Relaxed point defects in Sm3NS3 (Pnma)

Each is one defect in a periodic cell, named by the atoms that it adds and removes. Nearby atoms may have rearranged, and its site needn't be the most stable one. Unless it was free, the lattice is the bulk crystal's, which may come from another functional.

One interstitial P atom (N12PS36Sm36, charge -1), loosely relaxed in r2SCAN:
85
Lattice="0 -11.8281 0 -12.1643 0 0 0 0 -13.0389" pbc="T T T"
S -1.629 -10.81 -13.02
S -1.629 -6.93 -13.022
S -1.621 -2.957 -13.018
S -4.984 -2.958 -11.766
S -4.984 -10.836 -11.714
S -4.986 -6.904 -11.714
Sm -6.957 -8.869 -11.377
Sm -6.954 -4.931 -11.381
Sm -6.951 -0.984 -11.381
Sm -2.613 -8.869 -11.293
Sm -2.598 -4.954 -11.341
Sm -2.597 -0.96 -11.34
Sm -11.591 -10.825 -11.231
Sm -11.591 -6.913 -11.233
Sm -11.593 -2.956 -11.218
S -8.825 -10.837 -10.577
S -8.827 -6.904 -10.577
S -8.8 -2.956 -10.616
N -0.467 -8.869 -10.467
N -0.44 -4.952 -10.527
N -0.44 -0.963 -10.526
N -6.553 -8.871 -9.188
N -6.604 -4.939 -9.19
P -2.985 -2.958 -9.244
N -6.602 -0.973 -9.189
S -2.729 -10.827 -9.078
S -2.731 -6.917 -9.078
Sm -5.526 -10.854 -8.459
Sm -5.527 -6.884 -8.462
Sm -8.743 -4.936 -8.358
Sm -5.646 -2.955 -8.406
Sm -8.743 -0.978 -8.36
Sm -8.694 -8.868 -8.343
Sm -0.871 -8.869 -8.274
Sm -0.793 -4.986 -8.325
Sm -0.793 -0.936 -8.323
S -10.982 -2.96 -8.021
S -11.037 -10.806 -7.909
S -11.035 -6.939 -7.898
S -2.186 -2.959 -7.293
S -7.738 -10.838 -6.659
S -7.735 -6.904 -6.657
S -7.809 -2.956 -6.619
S -4.461 -8.869 -6.458
S -4.578 -4.986 -6.417
S -4.577 -0.927 -6.417
S -1.096 -8.868 -5.219
S -1.078 -5.005 -5.053
S -1.073 -0.905 -5.061
Sm -11.278 -10.819 -4.855
Sm -11.277 -6.916 -4.855
Sm -11.336 -2.957 -4.881
Sm -3.493 -10.846 -4.767
Sm -3.493 -6.896 -4.766
Sm -3.505 -2.957 -4.778
Sm -6.65 -8.872 -4.654
Sm -6.688 -4.937 -4.619
Sm -6.688 -0.979 -4.621
S -9.401 -8.869 -4.02
S -9.454 -4.925 -4.037
S -9.456 -0.987 -4.035
N -5.63 -10.828 -3.9
N -5.631 -6.914 -3.898
N -5.673 -2.957 -3.918
N -11.66 -10.816 -2.663
N -11.659 -6.926 -2.66
N -11.686 -2.955 -2.694
S -3.342 -8.872 -2.569
S -3.369 -4.922 -2.544
S -3.368 -0.991 -2.545
Sm -0.555 -8.872 -1.954
Sm -0.561 -4.943 -2.002
Sm -0.564 -0.971 -1.999
Sm -9.554 -2.958 -1.852
Sm -9.529 -10.841 -1.828
Sm -9.531 -6.9 -1.826
Sm -5.202 -10.839 -1.724
Sm -5.201 -6.902 -1.723
Sm -5.226 -2.957 -1.738
S -7.168 -8.87 -1.365
S -7.179 -4.938 -1.39
S -7.18 -0.976 -1.39
S -10.517 -8.871 -0.151
S -10.535 -4.927 -0.171
S -10.535 -0.987 -0.173

One interstitial P atom (N12PS36Sm36, charge +1), loosely relaxed in r2SCAN:
85
Lattice="0 -11.8281 0 -12.1643 0 0 0 0 -13.0389" pbc="T T T"
S -1.594 -10.838 -12.944
S -1.612 -6.897 -12.949
S -1.613 -2.954 -12.942
S -4.893 -10.544 -11.73
S -4.926 -3.236 -11.698
Sm -7.883 -0.999 -11.717
S -4.988 -6.893 -11.646
Sm -6.971 -8.834 -11.33
Sm -6.987 -4.98 -11.324
Sm -2.603 -8.836 -11.241
Sm -2.605 -4.955 -11.236
Sm -2.592 -0.973 -11.235
Sm -11.631 -10.817 -11.122
Sm -11.564 -6.898 -11.143
Sm -11.639 -2.978 -11.124
P -5.451 -0.996 -10.666
S -8.899 -10.746 -10.411
N -0.43 -8.85 -10.39
S -8.828 -6.908 -10.438
N -0.436 -4.947 -10.39
S -8.913 -3.068 -10.406
N -0.459 -0.983 -10.377
N -6.602 -1.002 -9.454
N -6.552 -8.874 -9.127
N -6.559 -4.938 -9.123
S -2.693 -10.805 -9.018
S -2.719 -6.901 -9.019
S -2.695 -2.99 -9.022
Sm -5.449 -10.74 -8.411
Sm -5.5 -6.903 -8.417
Sm -5.455 -3.071 -8.41
Sm -8.757 -0.992 -8.286
Sm -0.844 -8.864 -8.207
Sm -8.695 -8.848 -8.23
Sm -8.699 -4.957 -8.223
Sm -0.849 -4.936 -8.207
Sm -0.894 -0.986 -8.191
S -11.045 -10.87 -7.826
S -11.037 -6.899 -7.822
S -11.049 -2.933 -7.823
S -7.645 -10.892 -6.66
S -7.648 -2.915 -6.654
S -7.658 -6.904 -6.574
S -4.436 -0.989 -6.46
S -4.439 -8.873 -6.424
S -4.437 -4.933 -6.422
S -1.084 -8.868 -5.155
S -1.084 -4.929 -5.153
S -1.104 -0.984 -5.138
Sm -11.307 -10.847 -4.834
Sm -11.283 -6.899 -4.815
Sm -11.307 -2.947 -4.835
Sm -3.442 -10.849 -4.732
Sm -3.434 -6.904 -4.72
Sm -3.441 -2.954 -4.73
Sm -6.61 -8.868 -4.582
Sm -6.61 -4.937 -4.581
Sm -6.608 -0.987 -4.622
S -9.41 -8.886 -4.051
S -9.41 -4.914 -4.051
S -9.406 -0.985 -4.054
N -5.578 -10.847 -3.88
N -5.57 -6.901 -3.866
N -5.579 -2.955 -3.876
N -11.67 -10.852 -2.626
N -11.661 -6.898 -2.617
N -11.671 -2.948 -2.626
S -3.311 -8.873 -2.529
S -3.313 -4.93 -2.529
S -3.315 -0.987 -2.513
Sm -9.527 -10.817 -1.872
Sm -0.535 -8.869 -1.886
Sm -0.538 -4.931 -1.885
Sm -9.527 -2.985 -1.875
Sm -0.55 -0.986 -1.898
Sm -9.519 -6.902 -1.796
Sm -5.157 -10.831 -1.685
Sm -5.163 -6.904 -1.671
Sm -5.158 -2.97 -1.685
S -7.157 -8.873 -1.38
S -7.157 -4.931 -1.376
S -7.152 -0.986 -1.405
S -10.474 -8.884 -0.104
S -10.475 -4.917 -0.104
S -10.426 -0.988 -0.079

One interstitial P atom (N12PS36Sm36, charge +3), loosely relaxed in r2SCAN:
85
Lattice="0 -11.8281 0 -12.1643 0 0 0 0 -13.0389" pbc="T T T"
S -1.557 -10.873 -12.945
S -1.557 -6.869 -12.937
S -5.012 -10.837 -11.734
S -5.01 -6.908 -11.737
S -5.019 -2.959 -11.65
Sm -2.87 -4.929 -11.564
Sm -2.873 -0.98 -11.572
Sm -11.348 -2.963 -11.486
Sm -7.01 -8.873 -11.367
Sm -7.021 -4.956 -11.353
Sm -7.019 -0.961 -11.355
Sm -2.66 -8.876 -11.344
Sm -11.63 -10.767 -11.102
Sm -11.617 -6.999 -11.108
S -8.862 -10.845 -10.526
S -8.854 -6.905 -10.524
S -8.808 -2.957 -10.475
N -0.478 -8.877 -10.44
N -0.793 -4.354 -10.281
N -0.781 -1.548 -10.281
P -1.657 -2.948 -10.117
S -2.676 -10.937 -9.222
N -6.553 -8.874 -9.178
S -2.678 -6.808 -9.23
N -6.576 -4.938 -9.163
N -6.578 -0.979 -9.165
Sm -5.503 -10.841 -8.447
Sm -5.504 -6.904 -8.449
Sm -5.59 -2.956 -8.412
Sm -8.686 -8.876 -8.322
Sm -8.705 -4.943 -8.28
Sm -8.704 -0.97 -8.278
Sm -1.013 -8.868 -8.219
S -2.697 -2.955 -8.218
S -11.13 -10.836 -7.997
S -11.121 -6.909 -8.006
Sm -0.893 -4.99 -7.975
Sm -0.892 -0.932 -7.966
S -11.082 -2.958 -7.782
S -7.726 -10.836 -6.633
S -7.728 -6.911 -6.636
S -7.715 -2.959 -6.615
S -4.346 -8.873 -6.503
S -4.447 -4.984 -6.42
S -4.451 -0.933 -6.42
S -1.032 -8.876 -5.223
S -1.041 -4.944 -5.101
S -1.036 -0.967 -5.097
Sm -11.201 -10.816 -4.829
Sm -11.208 -6.925 -4.832
Sm -11.18 -2.961 -4.849
Sm -3.455 -2.955 -4.769
Sm -3.446 -10.829 -4.713
Sm -6.614 -8.873 -4.689
Sm -3.442 -6.923 -4.712
Sm -6.622 -4.947 -4.629
Sm -6.619 -0.973 -4.628
S -9.357 -8.869 -3.985
S -9.378 -4.945 -3.98
S -9.379 -0.976 -3.978
N -5.595 -10.819 -3.918
N -5.592 -6.926 -3.921
N -5.582 -2.96 -3.919
N -11.625 -10.815 -2.659
N -11.625 -6.933 -2.66
N -11.607 -2.961 -2.651
S -3.31 -8.876 -2.485
S -3.335 -4.952 -2.5
S -3.33 -0.962 -2.499
Sm -0.513 -4.924 -1.999
Sm -0.514 -0.999 -1.999
Sm -0.53 -8.875 -1.937
Sm -9.492 -10.824 -1.797
Sm -9.491 -6.922 -1.794
Sm -9.458 -2.965 -1.847
Sm -5.23 -10.83 -1.73
Sm -5.228 -6.921 -1.733
Sm -5.193 -2.952 -1.743
S -7.201 -8.874 -1.334
S -7.158 -4.923 -1.35
S -7.167 -0.995 -1.349
S -10.513 -4.976 -0.092
S -1.607 -2.958 -0.109
S -10.514 -0.946 -0.095
S -10.561 -8.877 -0.017

One interstitial P atom (N12PS36Sm36, charge +5), loosely relaxed in r2SCAN:
85
Lattice="0 -11.8281 0 -12.1643 0 0 0 0 -13.0389" pbc="T T T"
S -1.609 -10.849 -12.936
S -1.613 -6.897 -12.936
S -1.74 -2.958 -12.938
Sm -7.508 -5.143 -11.894
Sm -7.49 -0.79 -11.873
S -5.641 -2.978 -11.785
S -5.201 -10.991 -11.641
S -5.206 -6.758 -11.648
Sm -7.017 -8.877 -11.363
Sm -2.553 -8.874 -11.264
Sm -2.62 -4.975 -11.26
Sm -2.619 -0.941 -11.259
Sm -11.725 -2.959 -11.163
Sm -11.587 -10.837 -11.097
Sm -11.587 -6.909 -11.101
S -8.861 -2.973 -10.542
N -0.463 -8.872 -10.392
N -0.518 -4.925 -10.404
N -0.516 -0.994 -10.404
S -8.788 -10.867 -10.296
S -8.792 -6.886 -10.297
P -6.774 -2.977 -9.98
N -6.603 -4.402 -9.294
N -6.602 -1.546 -9.312
N -6.517 -8.864 -9.151
S -2.766 -10.827 -9.094
S -2.771 -6.923 -9.094
S -2.884 -2.959 -9.141
Sm -5.523 -6.912 -8.559
Sm -5.505 -10.792 -8.54
Sm -8.685 -8.871 -8.177
Sm -0.912 -8.878 -8.187
Sm -8.863 -4.909 -8.156
Sm -0.983 -4.932 -8.204
Sm -8.859 -1.008 -8.16
Sm -0.98 -0.986 -8.203
S -11.099 -10.884 -7.855
S -11.105 -6.866 -7.857
S -11.087 -2.959 -7.926
Sm -5.284 -2.952 -7.672
S -7.599 -10.942 -6.68
S -7.605 -6.804 -6.679
S -4.434 -8.872 -6.524
S -7.799 -2.955 -6.485
S -4.315 -5.031 -6.376
S -4.315 -0.881 -6.373
S -1.082 -8.872 -5.174
S -1.067 -0.997 -5.15
S -1.068 -4.917 -5.15
Sm -11.301 -10.84 -4.83
Sm -11.304 -6.903 -4.833
Sm -11.268 -2.955 -4.836
Sm -3.365 -10.772 -4.694
Sm -3.368 -6.973 -4.698
Sm -6.556 -8.871 -4.627
Sm -6.583 -4.973 -4.55
Sm -3.263 -2.957 -4.598
Sm -6.581 -0.943 -4.542
S -9.37 -8.873 -4.126
S -9.408 -4.951 -4.068
S -9.405 -0.964 -4.064
N -5.524 -10.806 -3.867
N -5.524 -6.936 -3.869
N -5.504 -2.958 -3.913
N -11.645 -10.837 -2.61
N -11.648 -6.908 -2.613
N -11.643 -2.958 -2.605
S -3.248 -8.873 -2.48
S -3.27 -4.943 -2.51
S -3.266 -0.973 -2.511
Sm -9.495 -10.804 -1.886
Sm -9.498 -6.948 -1.893
Sm -0.502 -4.95 -1.882
Sm -9.501 -2.957 -1.912
Sm -0.5 -0.967 -1.88
Sm -0.499 -8.873 -1.839
Sm -5.123 -2.955 -1.764
Sm -5.103 -10.805 -1.681
Sm -5.103 -6.943 -1.682
S -7.122 -4.952 -1.569
S -7.12 -0.965 -1.555
S -7.125 -8.873 -1.331
S -10.403 -8.875 -0.039
S -10.283 -4.947 -0.03
S -10.283 -0.975 -0.02

One interstitial P atom (N12PS36Sm36, atomic moments summing to 0.6 μB), loosely relaxed in r2SCAN:
85
Lattice="0 -11.8281 0 -12.1643 0 0 0 0 -13.0389" pbc="T T T"
S -1.61 -10.795 -13.031
S -1.612 -6.945 -13.035
S -1.629 -2.956 -13.012
S -4.99 -10.838 -11.718
S -4.991 -6.904 -11.718
S -4.965 -2.958 -11.741
Sm -6.966 -8.87 -11.373
Sm -2.614 -5.004 -11.406
Sm -6.96 -4.92 -11.37
Sm -6.957 -0.997 -11.371
Sm -2.613 -0.91 -11.403
Sm -2.617 -8.869 -11.305
Sm -11.596 -10.824 -11.22
Sm -11.598 -6.914 -11.223
Sm -11.594 -2.956 -11.215
S -8.822 -10.846 -10.57
S -8.825 -6.896 -10.569
S -8.816 -2.957 -10.595
N -0.469 -8.87 -10.464
N -0.474 -4.935 -10.51
N -0.473 -0.98 -10.509
P -2.908 -2.956 -9.349
N -6.554 -8.872 -9.184
N -6.593 -4.929 -9.175
N -6.591 -0.986 -9.176
S -2.739 -10.826 -9.095
S -2.742 -6.915 -9.095
Sm -5.529 -6.894 -8.451
Sm -5.528 -10.847 -8.449
Sm -8.737 -4.929 -8.35
Sm -5.638 -2.957 -8.384
Sm -8.735 -0.985 -8.352
Sm -8.693 -8.868 -8.339
Sm -0.884 -8.87 -8.269
Sm -0.793 -5.029 -8.308
Sm -0.79 -0.888 -8.305
S -11.031 -2.959 -7.997
S -11.033 -10.797 -7.919
S -11.034 -6.944 -7.913
S -2.276 -2.957 -7.392
S -7.737 -10.844 -6.653
S -7.736 -6.897 -6.651
S -7.784 -2.957 -6.627
S -4.45 -8.87 -6.457
S -4.573 -4.981 -6.413
S -4.572 -0.934 -6.413
S -1.088 -8.868 -5.217
S -1.075 -4.988 -5.09
S -1.072 -0.923 -5.096
Sm -11.27 -10.826 -4.861
Sm -11.268 -6.91 -4.86
Sm -11.317 -2.955 -4.871
Sm -3.483 -10.846 -4.759
Sm -3.483 -6.897 -4.756
Sm -3.508 -2.958 -4.755
Sm -6.653 -8.872 -4.656
Sm -6.681 -4.944 -4.604
Sm -6.682 -0.971 -4.606
S -9.403 -8.869 -4.016
S -9.444 -4.921 -4.031
S -9.445 -0.99 -4.03
N -5.627 -10.828 -3.902
N -5.628 -6.915 -3.901
N -5.653 -2.957 -3.908
N -11.658 -10.821 -2.672
N -11.656 -6.918 -2.67
N -11.684 -2.956 -2.687
S -3.345 -8.872 -2.565
S -3.361 -4.923 -2.533
S -3.359 -0.992 -2.535
Sm -0.554 -8.87 -1.977
Sm -0.556 -4.941 -2.006
Sm -0.555 -0.972 -2.002
Sm -9.53 -10.843 -1.824
Sm -9.53 -6.897 -1.823
Sm -9.553 -2.957 -1.832
Sm -5.207 -10.842 -1.723
Sm -5.207 -6.899 -1.722
Sm -5.223 -2.957 -1.725
S -7.171 -8.871 -1.361
S -7.179 -4.932 -1.376
S -7.179 -0.982 -1.377
S -10.543 -4.933 -0.159
S -10.543 -0.981 -0.16
S -10.528 -8.871 -0.138

One interstitial P atom (N12PS36Sm36, charge +2, atomic moments summing to 0.6 μB), loosely relaxed in r2SCAN:
85
Lattice="0 -11.8281 0 -12.1643 0 0 0 0 -13.0389" pbc="T T T"
S -1.637 -10.844 -12.953
S -1.625 -6.879 -12.93
S -1.641 -2.993 -12.9
S -4.964 -10.854 -11.668
S -4.968 -6.899 -11.673
S -4.974 -2.962 -11.669
Sm -6.911 -8.879 -11.347
Sm -6.939 -4.934 -11.317
Sm -6.926 -0.988 -11.341
Sm -2.628 -8.87 -11.242
Sm -2.638 -4.939 -11.194
Sm -2.648 -0.982 -11.236
Sm -11.609 -10.834 -11.121
Sm -11.605 -6.883 -11.087
Sm -11.608 -2.974 -11.077
S -8.798 -10.841 -10.569
S -8.807 -6.914 -10.556
S -8.815 -2.955 -10.528
N -0.484 -8.864 -10.419
N -0.488 -4.927 -10.363
N -0.491 -0.983 -10.406
N -6.551 -8.884 -9.135
N -6.561 -4.929 -9.118
N -6.553 -0.977 -9.13
S -2.766 -10.834 -9.044
S -2.753 -6.895 -9.028
S -2.755 -2.955 -9.029
Sm -5.529 -10.839 -8.398
Sm -8.7 -8.842 -8.385
Sm -5.525 -6.897 -8.395
Sm -5.527 -2.96 -8.388
Sm -8.699 -1.005 -8.37
Sm -8.706 -4.926 -8.296
Sm -0.914 -8.849 -8.223
Sm -0.896 -4.926 -8.167
Sm -0.914 -0.989 -8.246
S -11.067 -10.83 -8.019
S -11.064 -6.889 -7.9
S -11.091 -2.936 -7.861
S -7.751 -6.916 -6.597
S -7.758 -2.94 -6.588
S -7.887 -10.837 -6.544
S -4.454 -8.865 -6.414
S -4.428 -4.938 -6.422
S -4.407 -0.996 -6.405
Sm -10.606 -10.786 -5.263
S -0.944 -8.788 -5.296
S -0.819 -0.906 -5.214
S -1.039 -4.874 -5.109
Sm -11.245 -6.862 -4.81
Sm -11.161 -2.991 -4.777
Sm -3.529 -10.823 -4.732
Sm -3.45 -6.893 -4.721
Sm -3.484 -2.992 -4.702
Sm -6.626 -8.851 -4.583
Sm -6.634 -4.943 -4.62
Sm -6.615 -1.011 -4.584
N -5.607 -10.844 -3.856
S -9.382 -8.828 -3.877
N -5.591 -6.897 -3.876
S -9.372 -4.932 -3.904
N -5.603 -2.982 -3.875
S -9.368 -0.974 -3.897
P -0.815 -11.02 -3.785
N -11.695 -10.903 -2.814
N -11.673 -6.881 -2.598
N -11.645 -2.95 -2.589
S -3.318 -8.845 -2.529
S -3.327 -4.941 -2.502
S -3.325 -1.058 -2.531
Sm -0.554 -4.92 -1.899
Sm -9.413 -10.86 -1.756
Sm -0.581 -8.696 -1.792
Sm -5.125 -10.857 -1.664
Sm -9.513 -6.876 -1.709
Sm -5.183 -6.902 -1.68
Sm -9.49 -2.981 -1.696
Sm -5.187 -2.985 -1.672
Sm -0.573 -1.176 -1.689
S -7.149 -8.909 -1.333
S -7.164 -4.943 -1.309
S -7.145 -0.975 -1.339
S -10.539 -8.925 -0.125
S -10.549 -4.923 -0.054
S -10.493 -0.954 -0.074

One interstitial P atom (N12PS36Sm36, charge +4, atomic moments summing to 0.6 μB), loosely relaxed in r2SCAN:
85
Lattice="0 -11.8281 0 -12.1643 0 0 0 0 -13.0389" pbc="T T T"
S -1.644 -10.792 -12.954
S -1.589 -6.892 -13.036
S -1.642 -2.992 -12.953
S -10.538 -0.976 -12.999
S -4.978 -10.836 -11.706
S -4.952 -6.889 -11.709
S -4.977 -2.944 -11.707
Sm -6.909 -8.848 -11.312
Sm -2.67 -8.833 -11.254
Sm -6.91 -4.93 -11.312
Sm -6.938 -0.978 -11.323
Sm -2.672 -4.947 -11.249
Sm -2.716 -0.978 -11.185
Sm -11.632 -6.889 -11.086
Sm -11.638 -10.841 -11.047
Sm -11.638 -2.942 -11.048
S -8.815 -10.811 -10.592
S -8.838 -6.888 -10.573
S -8.817 -2.969 -10.589
N -0.531 -8.843 -10.388
N -0.532 -4.939 -10.386
N -0.549 -0.979 -10.405
S -2.786 -10.816 -9.076
N -6.563 -8.839 -9.119
S -2.798 -6.892 -9.068
N -6.562 -4.943 -9.12
S -2.788 -2.969 -9.072
N -6.568 -0.977 -9.141
Sm -5.543 -10.818 -8.405
Sm -8.715 -8.851 -8.35
Sm -5.544 -2.961 -8.404
Sm -5.535 -6.891 -8.345
Sm -8.714 -4.924 -8.347
Sm -8.697 -0.978 -8.336
Sm -0.962 -8.837 -8.22
Sm -0.961 -4.947 -8.218
Sm -0.996 -0.98 -8.213
S -11.12 -10.831 -7.967
S -11.119 -2.954 -7.961
S -11.129 -6.891 -7.836
S -7.755 -10.805 -6.615
S -7.752 -2.973 -6.612
S -7.832 -6.89 -6.547
S -4.414 -8.86 -6.419
S -4.415 -4.925 -6.419
S -4.407 -0.977 -6.442
S -1 -0.973 -5.261
Sm -11.213 -10.736 -5.144
Sm -11.216 -3.037 -5.134
S -1.004 -8.86 -5.048
S -1.001 -4.918 -5.044
Sm -3.43 -10.819 -4.767
Sm -11.127 -6.888 -4.829
Sm -3.433 -2.967 -4.769
Sm -3.487 -6.891 -4.729
Sm -6.651 -8.863 -4.615
Sm -6.651 -4.924 -4.614
S -9.406 -0.971 -4.647
Sm -6.516 -0.978 -4.633
N -5.564 -10.814 -3.891
N -5.61 -6.892 -3.873
N -5.564 -2.968 -3.892
S -9.474 -8.959 -3.799
S -9.475 -4.819 -3.802
P -10.614 -0.966 -2.96
N -11.379 -11.39 -2.764
N -11.371 -2.375 -2.764
N -11.68 -6.893 -2.612
S -3.362 -0.979 -2.581
S -3.297 -8.86 -2.527
S -3.302 -4.922 -2.526
Sm -0.539 -8.773 -1.949
Sm -0.55 -5.024 -1.939
Sm -5.138 -10.813 -1.7
Sm -9.497 -6.891 -1.692
Sm -5.142 -6.892 -1.684
Sm -5.144 -2.97 -1.698
Sm -0.869 -0.98 -1.537
Sm -9.284 -10.765 -1.442
Sm -9.289 -3.014 -1.448
S -7.185 -0.977 -1.433
S -7.144 -8.852 -1.307
S -7.146 -4.934 -1.311
S -10.612 -8.878 -0.092
S -10.614 -4.903 -0.093

One interstitial P atom (N12PS36Sm36, charge +5), loosely relaxed in HSE06:
85
Lattice="0 -11.8281 0 -12.1643 0 0 0 0 -13.0389" pbc="T T T"
S -1.582 -10.843 -12.918
S -1.585 -6.903 -12.916
S -1.717 -2.957 -12.906
Sm -7.502 -5.149 -11.897
Sm -7.485 -0.781 -11.878
S -5.694 -2.975 -11.786
S -5.213 -11.006 -11.624
S -5.219 -6.741 -11.633
Sm -6.965 -8.876 -11.347
Sm -2.489 -8.875 -11.239
Sm -2.562 -4.988 -11.241
Sm -11.722 -2.959 -11.158
Sm -2.56 -0.926 -11.238
Sm -11.57 -10.836 -11.104
Sm -11.57 -6.91 -11.105
S -8.862 -2.973 -10.57
N -0.426 -8.873 -10.389
N -0.489 -4.929 -10.403
N -0.487 -0.99 -10.402
S -8.775 -10.857 -10.31
S -8.778 -6.894 -10.31
P -6.809 -2.977 -9.992
N -6.622 -4.392 -9.301
N -6.625 -1.556 -9.314
N -6.49 -8.863 -9.151
S -2.73 -10.824 -9.075
S -2.735 -6.925 -9.079
S -2.84 -2.958 -9.127
Sm -5.493 -6.935 -8.555
Sm -5.48 -10.77 -8.534
Sm -8.638 -8.87 -8.2
Sm -0.844 -8.875 -8.203
Sm -8.831 -4.905 -8.167
Sm -0.92 -4.933 -8.221
Sm -8.825 -1.014 -8.17
Sm -0.916 -0.985 -8.22
S -11.074 -10.887 -7.858
S -11.076 -6.86 -7.857
S -11.059 -2.96 -7.93
Sm -5.295 -2.952 -7.715
S -7.584 -10.943 -6.709
S -7.586 -6.801 -6.707
S -4.463 -8.872 -6.497
S -7.781 -2.958 -6.494
S -4.358 -5.009 -6.36
S -4.355 -0.904 -6.356
S -1.099 -8.872 -5.176
S -1.077 -4.91 -5.143
S -1.078 -1.002 -5.143
Sm -11.333 -10.843 -4.811
Sm -11.335 -6.9 -4.813
Sm -11.298 -2.954 -4.804
Sm -3.408 -10.785 -4.696
Sm -3.413 -6.962 -4.701
Sm -6.575 -8.874 -4.611
Sm -3.307 -2.959 -4.594
Sm -6.589 -4.968 -4.545
Sm -6.587 -0.949 -4.542
S -9.396 -8.873 -4.113
S -9.425 -4.951 -4.058
S -9.421 -0.965 -4.054
N -5.543 -10.808 -3.872
N -5.545 -6.937 -3.874
N -5.524 -2.958 -3.902
N -11.663 -10.841 -2.612
N -11.665 -6.903 -2.613
N -11.653 -2.958 -2.594
S -3.271 -8.872 -2.496
S -3.286 -4.939 -2.51
S -3.285 -0.979 -2.509
Sm -9.537 -10.801 -1.889
Sm -0.506 -8.872 -1.856
Sm -9.539 -6.949 -1.895
Sm -0.511 -4.95 -1.888
Sm -9.534 -2.958 -1.905
Sm -0.508 -0.967 -1.888
Sm -5.159 -2.958 -1.783
Sm -5.138 -10.804 -1.707
Sm -5.139 -6.941 -1.709
S -7.132 -4.958 -1.56
S -7.128 -0.961 -1.549
S -7.129 -8.873 -1.328
S -10.44 -8.874 -0.072
S -10.292 -4.95 -0.038
S -10.291 -0.973 -0.032

One interstitial P atom (N12PS36Sm36, charge +4, atomic moments summing to 0.6 μB), loosely relaxed in HSE06:
85
Lattice="0 -11.8281 0 -12.1643 0 0 0 0 -13.0389" pbc="T T T"
S -1.577 -6.894 -13.009
S -10.54 -0.977 -13.015
S -1.616 -10.804 -12.936
S -1.614 -2.979 -12.935
S -4.972 -10.84 -11.701
S -4.946 -6.889 -11.71
S -4.972 -2.939 -11.703
Sm -6.885 -8.851 -11.3
Sm -6.885 -4.927 -11.299
Sm -6.909 -0.976 -11.299
Sm -2.633 -8.843 -11.24
Sm -2.634 -4.939 -11.24
Sm -2.671 -0.979 -11.17
Sm -11.621 -6.892 -11.084
Sm -11.634 -10.848 -11.048
Sm -11.633 -2.937 -11.048
S -8.805 -10.812 -10.578
S -8.822 -6.889 -10.563
S -8.806 -2.965 -10.576
N -0.513 -8.844 -10.392
N -0.514 -4.94 -10.391
N -0.526 -0.979 -10.392
S -2.765 -10.82 -9.069
N -6.545 -8.843 -9.126
S -2.778 -6.892 -9.071
N -6.545 -4.936 -9.126
S -2.766 -2.966 -9.069
N -6.551 -0.976 -9.137
Sm -5.533 -10.816 -8.411
Sm -8.668 -8.846 -8.352
Sm -5.533 -6.889 -8.364
Sm -8.668 -4.93 -8.35
Sm -5.534 -2.961 -8.41
Sm -8.654 -0.975 -8.338
Sm -0.922 -8.836 -8.245
Sm -0.922 -4.95 -8.244
Sm -0.954 -0.981 -8.214
S -11.112 -10.824 -7.946
S -11.112 -2.962 -7.942
S -11.126 -6.893 -7.83
S -7.726 -10.808 -6.634
S -7.784 -6.889 -6.58
S -7.725 -2.969 -6.631
S -4.44 -8.855 -6.4
S -4.442 -4.93 -6.399
S -4.414 -0.978 -6.419
S -0.998 -0.973 -5.268
Sm -11.248 -10.742 -5.132
Sm -11.25 -3.033 -5.126
S -1.019 -8.876 -5.01
S -1.019 -4.903 -5.007
Sm -3.475 -10.812 -4.756
Sm -11.197 -6.888 -4.802
Sm -3.479 -2.974 -4.755
Sm -3.533 -6.892 -4.712
S -9.423 -0.97 -4.689
Sm -6.652 -8.865 -4.618
Sm -6.654 -4.922 -4.616
Sm -6.517 -0.978 -4.646
N -5.579 -10.82 -3.893
N -5.63 -6.892 -3.874
N -5.58 -2.963 -3.894
S -9.498 -8.944 -3.823
S -9.499 -4.834 -3.825
P -10.604 -0.967 -2.992
N -11.363 -11.401 -2.774
N -11.357 -2.365 -2.776
N -11.704 -6.892 -2.598
S -3.362 -0.979 -2.568
S -3.334 -8.857 -2.512
S -3.337 -4.926 -2.511
Sm -0.572 -8.742 -1.926
Sm -0.582 -5.053 -1.919
Sm -5.178 -10.816 -1.721
Sm -9.534 -6.891 -1.714
Sm -5.2 -6.891 -1.7
Sm -5.183 -2.968 -1.721
Sm -9.313 -10.762 -1.464
Sm -9.318 -3.018 -1.47
S -7.211 -0.978 -1.454
Sm -0.841 -0.978 -1.538
S -7.167 -8.864 -1.318
S -7.169 -4.92 -1.321
S -10.625 -8.88 -0.118
S -10.627 -4.901 -0.119
